Relaxed structures: Pm-3m YPd3(110) on Im-3m Fe(110)

1 cell of YPd3(110) on 4 of Fe(110), with [001] along [1-10]; the film is strained by −1.1% and −1.1% in the plane and +1.2% along its normal. The learned potential PET-MAD placed the film on the substrate, for up to three pairs of terminations. DFT then relaxed up to 6 Å on each side of the interface, with the rest of the substrate held and the rest of the film rigid, and the same atoms of each slab alone.

The interface (24 Fe, 12 Pd and 4 Y atoms), relaxed in r2SCAN+rVV10:
40
Lattice="-3.2966 2.3311 0 -3.2966 -4.6621 0 0 0 35.84" pbc="T T F"
Fe -2.473 -3.497 6.854
Fe -3.297 -1.166 6.854
Fe -0.824 -1.166 6.854
Fe -1.648 1.165 6.854
Fe -4.121 -2.331 8.873
Fe -1.648 -2.331 8.873
Fe -2.473 0 8.873
Fe 0 0 8.873
Fe -2.473 -3.497 10.892
Fe -3.297 -1.166 10.892
Fe -0.824 -1.166 10.892
Fe -1.648 1.166 10.892
Fe -4.121 -2.331 12.911
Fe -1.648 -2.331 12.908
Fe -2.472 0 12.911
Fe 0 0 12.908
Fe -2.466 -3.487 14.911
Fe -3.296 -1.165 14.938
Fe -0.831 -1.175 14.911
Fe -1.648 1.166 14.937
Fe 0 0 16.831
Fe -1.648 -2.331 16.918
Fe -4.12 -2.331 17.047
Fe -2.472 0 17.047
Pd -5.812 -1.231 18.943
Pd -4.074 1.228 18.943
Y -3.295 -1.167 20.277
Pd -1.646 1.164 20.262
Pd -5.762 -1.16 21.748
Pd -4.124 1.157 21.748
Pd -3.294 -1.168 23.193
Y -1.646 1.163 23.201
Pd -5.768 -1.169 24.644
Pd -4.117 1.165 24.645
Y -3.295 -1.167 26.08
Pd -1.645 1.163 26.137
Pd -5.775 -1.18 27.604
Pd -4.111 1.175 27.61
Pd -3.295 -1.168 28.892
Y -4.941 -3.495 28.953

The strained slab of Pm-3m YPd3(110) alone (12 Pd and 4 Y atoms), relaxed in r2SCAN+rVV10:
16
Lattice="-3.2966 2.3311 0 -3.2966 -4.6621 0 0 0 23.04" pbc="T T F"
Pd -5.791 -1.204 6.54
Pd -4.096 1.193 6.54
Y -3.295 -1.171 7.82
Pd -1.647 1.161 7.861
Pd -5.764 -1.165 9.317
Pd -4.123 1.155 9.317
Y -1.647 1.161 10.739
Pd -3.295 -1.17 10.757
Pd -5.769 -1.172 12.196
Pd -4.117 1.163 12.197
Y -3.296 -1.17 13.631
Pd -1.646 1.161 13.689
Pd -5.776 -1.182 15.155
Pd -4.112 1.172 15.161
Pd -3.296 -1.171 16.443
Y -4.941 -3.497 16.505

The interface (24 Fe, 12 Pd and 4 Y atoms), relaxed in r2SCAN+rVV10:
40
Lattice="-3.2966 2.3311 0 -3.2966 -4.6621 0 0 0 38.4" pbc="T T F"
Fe -2.473 -3.497 7.687
Fe -3.297 -1.166 7.687
Fe -0.824 -1.166 7.687
Fe -1.648 1.165 7.687
Fe -4.121 -2.331 9.706
Fe -1.648 -2.331 9.706
Fe -2.473 0 9.706
Fe 0 0 9.706
Fe -2.473 -3.497 11.725
Fe -3.297 -1.166 11.725
Fe -0.824 -1.166 11.725
Fe -1.648 1.166 11.725
Fe -4.124 -2.335 13.741
Fe -1.649 -2.333 13.742
Fe -2.472 0.001 13.739
Fe -0.001 -0.002 13.749
Fe -3.303 -1.175 15.729
Fe -2.477 -3.503 15.769
Fe -0.825 -1.167 15.77
Fe -1.649 1.165 15.765
Fe -2.522 -0.069 17.721
Fe -4.087 -2.284 17.768
Fe -1.645 -2.326 17.798
Fe -6.589 -2.327 17.851
Pd -1.688 1.104 19.641
Y -5.63 -0.976 20.685
Pd -4.075 1.224 20.652
Pd -3.177 -1.003 22.174
Pd -4.818 -3.323 22.272
Pd -5.659 -1.015 23.626
Y -4.021 1.301 23.689
Pd -4.844 -3.36 25.113
Pd -3.196 -1.029 25.113
Y -5.665 -1.025 26.537
Pd -4.01 1.316 26.599
Pd -4.862 -3.384 28.036
Pd -3.182 -1.009 27.998
Pd -5.702 -1.077 29.329
Y -4.026 1.29 29.581
Pd -3.402 -1.318 30.691

The strained slab of Pm-3m YPd3(110) alone (12 Pd and 4 Y atoms), relaxed in r2SCAN+rVV10:
16
Lattice="-3.2966 2.3311 0 -3.2966 -4.6621 0 0 0 25.6" pbc="T T F"
Pd -1.701 1.089 7.245
Y -5.649 -0.999 8.374
Pd -4.038 1.281 8.558
Pd -4.837 -3.346 9.908
Pd -3.209 -1.043 9.874
Pd -5.671 -1.029 11.309
Y -4.025 1.298 11.391
Pd -4.853 -3.369 12.799
Pd -3.205 -1.038 12.799
Y -5.674 -1.034 14.223
Pd -4.019 1.307 14.285
Pd -4.871 -3.393 15.722
Pd -3.191 -1.018 15.684
Pd -5.711 -1.086 17.015
Y -4.035 1.281 17.267
Pd -3.411 -1.327 18.377

The interface (24 Fe, 12 Pd and 4 Y atoms), relaxed in r2SCAN+rVV10:
40
Lattice="-3.2966 2.3311 0 -3.2966 -4.6621 0 0 0 35.84" pbc="T T F"
Fe -2.473 -3.497 6.666
Fe -3.297 -1.166 6.666
Fe -0.824 -1.166 6.666
Fe -1.648 1.165 6.666
Fe -4.121 -2.331 8.684
Fe -1.648 -2.331 8.684
Fe -2.473 0 8.684
Fe 0 0 8.684
Fe -2.473 -3.497 10.703
Fe -3.297 -1.166 10.703
Fe -0.824 -1.166 10.703
Fe -1.648 1.166 10.703
Fe -3.295 -4.66 12.73
Fe -4.121 -2.331 12.732
Fe -1.651 -2.334 12.73
Fe -2.473 0 12.731
Fe -0.824 -1.166 14.733
Fe -4.936 -3.486 14.775
Fe -5.769 -1.166 14.755
Fe -3.305 -1.179 14.774
Fe -4.939 0.007 16.712
Fe -3.304 2.32 16.713
Fe -2.473 -0.002 16.756
Fe -4.12 -2.332 17.011
Pd -5.771 -1.175 18.912
Y -4.121 1.153 19.217
Pd -4.928 -3.484 20.506
Pd -3.315 -1.204 20.506
Y -5.77 -1.179 22.035
Pd -4.122 1.152 21.998
Pd -3.293 -1.173 23.438
Pd -1.654 1.145 23.438
Pd -5.771 -1.179 24.879
Y -4.122 1.151 24.925
Pd -4.939 -3.499 26.321
Pd -3.304 -1.19 26.322
Y -5.768 -1.18 27.829
Pd -4.119 1.153 27.775
Pd -3.27 -1.144 29.112
Pd -1.673 1.116 29.114

The strained slab of Pm-3m YPd3(110) alone (12 Pd and 4 Y atoms), relaxed in r2SCAN+rVV10:
16
Lattice="-3.2966 2.3311 0 -3.2966 -4.6621 0 0 0 23.04" pbc="T T F"
Pd -5.77 -1.181 6.59
Y -4.122 1.151 6.567
Pd -3.295 -1.176 7.861
Pd -1.653 1.146 7.862
Y -5.77 -1.181 9.427
Pd -4.122 1.15 9.351
Pd -3.292 -1.172 10.826
Pd -1.656 1.141 10.826
Pd -5.771 -1.181 12.267
Y -4.122 1.149 12.312
Pd -3.304 -1.191 13.709
Pd -1.642 1.161 13.709
Y -5.768 -1.182 15.217
Pd -4.119 1.151 15.162
Pd -3.271 -1.145 16.5
Pd -1.673 1.114 16.502
